Relaxed structures from a DFT study of the Al adatom on Al-terminated Os2Al3-type Ru2Al3(001)

They can include metastable forms and reference structures, such as a clean host or a free molecule. Learned potentials proposed many of the starting structures, and made any amorphous part.

The clean face (4 Al and 3 Ru atoms), relaxed in r2SCAN with the first 3 atoms held:
7
Lattice="3.0771 0 0 0 3.0771 0 0 0 23" pbc="T T F"
Ru 0 0 6.5
Al 1.538 1.538 7.758
Al 0 0 9.361
Ru 1.538 1.538 10.6
Al 0 0 12.103
Ru 1.538 1.538 13.649
Al 0 0 14.821

A slab (64 Al and 48 Ru atoms), relaxed in r2SCAN with the first 48 atoms held:
112
Lattice="12.3083 0 0 0 12.3083 0 0 0 23" pbc="T T F"
Ru 0 0 6.5
Ru 3.077 0 6.5
Ru 6.154 0 6.5
Ru 9.231 0 6.5
Ru 0 3.077 6.5
Ru 3.077 3.077 6.5
Ru 6.154 3.077 6.5
Ru 9.231 3.077 6.5
Ru 0 6.154 6.5
Ru 3.077 6.154 6.5
Ru 6.154 6.154 6.5
Ru 9.231 6.154 6.5
Ru 0 9.231 6.5
Ru 3.077 9.231 6.5
Ru 6.154 9.231 6.5
Ru 9.231 9.231 6.5
Al 1.538 1.538 7.758
Al 4.616 1.538 7.758
Al 7.693 1.538 7.758
Al 10.77 1.538 7.758
Al 1.538 4.616 7.758
Al 4.616 4.616 7.758
Al 7.693 4.616 7.758
Al 10.77 4.616 7.758
Al 1.538 7.693 7.758
Al 4.616 7.693 7.758
Al 7.693 7.693 7.758
Al 10.77 7.693 7.758
Al 1.538 10.77 7.758
Al 4.616 10.77 7.758
Al 7.693 10.77 7.758
Al 10.77 10.77 7.758
Al 0 0 9.361
Al 3.077 0 9.361
Al 6.154 0 9.361
Al 9.231 0 9.361
Al 0 3.077 9.361
Al 3.077 3.077 9.361
Al 6.154 3.077 9.361
Al 9.231 3.077 9.361
Al 0 6.154 9.361
Al 3.077 6.154 9.361
Al 6.154 6.154 9.361
Al 9.231 6.154 9.361
Al 0 9.231 9.361
Al 3.077 9.231 9.361
Al 6.154 9.231 9.361
Al 9.231 9.231 9.361
Ru 1.538 1.538 10.612
Ru 4.616 1.538 10.612
Ru 7.693 1.538 10.612
Ru 10.77 1.538 10.612
Ru 1.538 4.616 10.612
Ru 4.616 4.616 10.612
Ru 7.693 4.616 10.612
Ru 10.77 4.616 10.612
Ru 1.538 7.693 10.612
Ru 4.616 7.693 10.612
Ru 7.693 7.693 10.612
Ru 10.77 7.693 10.612
Ru 1.538 10.77 10.612
Ru 4.616 10.77 10.612
Ru 7.693 10.77 10.612
Ru 10.77 10.77 10.612
Al 0 0 12.11
Al 3.077 0 12.11
Al 6.154 0 12.11
Al 9.231 0 12.11
Al 0 3.077 12.11
Al 3.077 3.077 12.11
Al 6.154 3.077 12.11
Al 9.231 3.077 12.11
Al 0 6.154 12.11
Al 3.077 6.154 12.11
Al 6.154 6.154 12.11
Al 9.231 6.154 12.11
Al 0 9.231 12.11
Al 3.077 9.231 12.11
Al 6.154 9.231 12.11
Al 9.231 9.231 12.11
Ru 1.538 1.538 13.659
Ru 4.616 1.538 13.659
Ru 7.693 1.538 13.659
Ru 10.77 1.538 13.659
Ru 1.538 4.616 13.659
Ru 4.616 4.616 13.659
Ru 7.693 4.616 13.659
Ru 10.77 4.616 13.659
Ru 1.538 7.693 13.659
Ru 4.616 7.693 13.659
Ru 7.693 7.693 13.659
Ru 10.77 7.693 13.659
Ru 1.538 10.77 13.659
Ru 4.616 10.77 13.659
Ru 7.693 10.77 13.659
Ru 10.77 10.77 13.659
Al 0 0 14.836
Al 3.077 0 14.836
Al 6.154 0 14.836
Al 9.231 0 14.836
Al 0 3.077 14.836
Al 3.077 3.077 14.836
Al 6.154 3.077 14.836
Al 9.231 3.077 14.836
Al 0 6.154 14.836
Al 3.077 6.154 14.836
Al 6.154 6.154 14.836
Al 9.231 6.154 14.836
Al 0 9.231 14.836
Al 3.077 9.231 14.836
Al 6.154 9.231 14.836
Al 9.231 9.231 14.836

A slab (65 Al and 48 Ru atoms), relaxed in r2SCAN with the first 48 atoms held:
113
Lattice="12.3083 0 0 0 12.3083 0 0 0 23" pbc="T T F"
Ru 0 0 6.5
Ru 3.077 0 6.5
Ru 6.154 0 6.5
Ru 9.231 0 6.5
Ru 0 3.077 6.5
Ru 3.077 3.077 6.5
Ru 6.154 3.077 6.5
Ru 9.231 3.077 6.5
Ru 0 6.154 6.5
Ru 3.077 6.154 6.5
Ru 6.154 6.154 6.5
Ru 9.231 6.154 6.5
Ru 0 9.231 6.5
Ru 3.077 9.231 6.5
Ru 6.154 9.231 6.5
Ru 9.231 9.231 6.5
Al 1.538 1.538 7.758
Al 4.616 1.538 7.758
Al 7.693 1.538 7.758
Al 10.77 1.538 7.758
Al 1.538 4.616 7.758
Al 4.616 4.616 7.758
Al 7.693 4.616 7.758
Al 10.77 4.616 7.758
Al 1.538 7.693 7.758
Al 4.616 7.693 7.758
Al 7.693 7.693 7.758
Al 10.77 7.693 7.758
Al 1.538 10.77 7.758
Al 4.616 10.77 7.758
Al 7.693 10.77 7.758
Al 10.77 10.77 7.758
Al 0 0 9.361
Al 3.077 0 9.361
Al 6.154 0 9.361
Al 9.231 0 9.361
Al 0 3.077 9.361
Al 3.077 3.077 9.361
Al 6.154 3.077 9.361
Al 9.231 3.077 9.361
Al 0 6.154 9.361
Al 3.077 6.154 9.361
Al 6.154 6.154 9.361
Al 9.231 6.154 9.361
Al 0 9.231 9.361
Al 3.077 9.231 9.361
Al 6.154 9.231 9.361
Al 9.231 9.231 9.361
Ru 1.538 1.538 10.574
Ru 4.618 1.538 10.607
Ru 7.693 1.539 10.618
Ru 10.768 1.538 10.607
Ru 1.538 4.618 10.607
Ru 4.617 4.617 10.611
Ru 7.693 4.615 10.612
Ru 10.769 4.617 10.611
Ru 1.538 7.693 10.618
Ru 4.615 7.693 10.612
Ru 7.693 7.693 10.619
Ru 10.771 7.693 10.612
Ru 1.538 10.768 10.607
Ru 4.617 10.769 10.611
Ru 7.693 10.771 10.612
Ru 10.769 10.769 10.611
Al 6.147 0.003 12.115
Al 9.239 0.003 12.114
Al 3.091 3.091 12.117
Al 6.147 3.075 12.115
Al 9.239 3.075 12.115
Al 12.295 3.091 12.117
Al 0.003 6.146 12.115
Al 3.074 6.147 12.115
Al 6.15 6.15 12.118
Al 9.235 6.15 12.118
Al 0.003 9.239 12.115
Al 3.075 9.239 12.115
Al 6.15 9.236 12.118
Al 9.236 9.236 12.118
Al 3.091 12.295 12.117
Al 12.295 12.295 12.117
Ru 1.539 1.539 13.481
Ru 4.603 1.538 13.639
Ru 10.783 1.538 13.639
Ru 1.539 4.603 13.639
Ru 7.693 4.612 13.647
Ru 4.612 7.693 13.647
Ru 10.773 7.693 13.647
Ru 1.539 10.782 13.639
Ru 7.693 10.773 13.647
Ru 7.693 1.539 13.669
Ru 4.602 4.602 13.68
Ru 10.784 4.602 13.68
Ru 1.539 7.693 13.669
Ru 7.693 7.693 13.677
Ru 4.602 10.784 13.68
Ru 10.784 10.784 13.68
Al 6.144 0.003 14.834
Al 9.241 0.003 14.834
Al 6.144 3.074 14.834
Al 9.241 3.074 14.834
Al 0.003 6.144 14.834
Al 3.074 6.144 14.834
Al 6.145 6.145 14.838
Al 9.24 6.145 14.838
Al 0.003 9.241 14.834
Al 3.074 9.241 14.834
Al 6.145 9.24 14.838
Al 9.24 9.24 14.838
Al 0.053 0.053 14.931
Al 3.025 0.053 14.931
Al 0.052 3.024 14.931
Al 3.025 3.024 14.931
Al 1.539 1.538 16.673
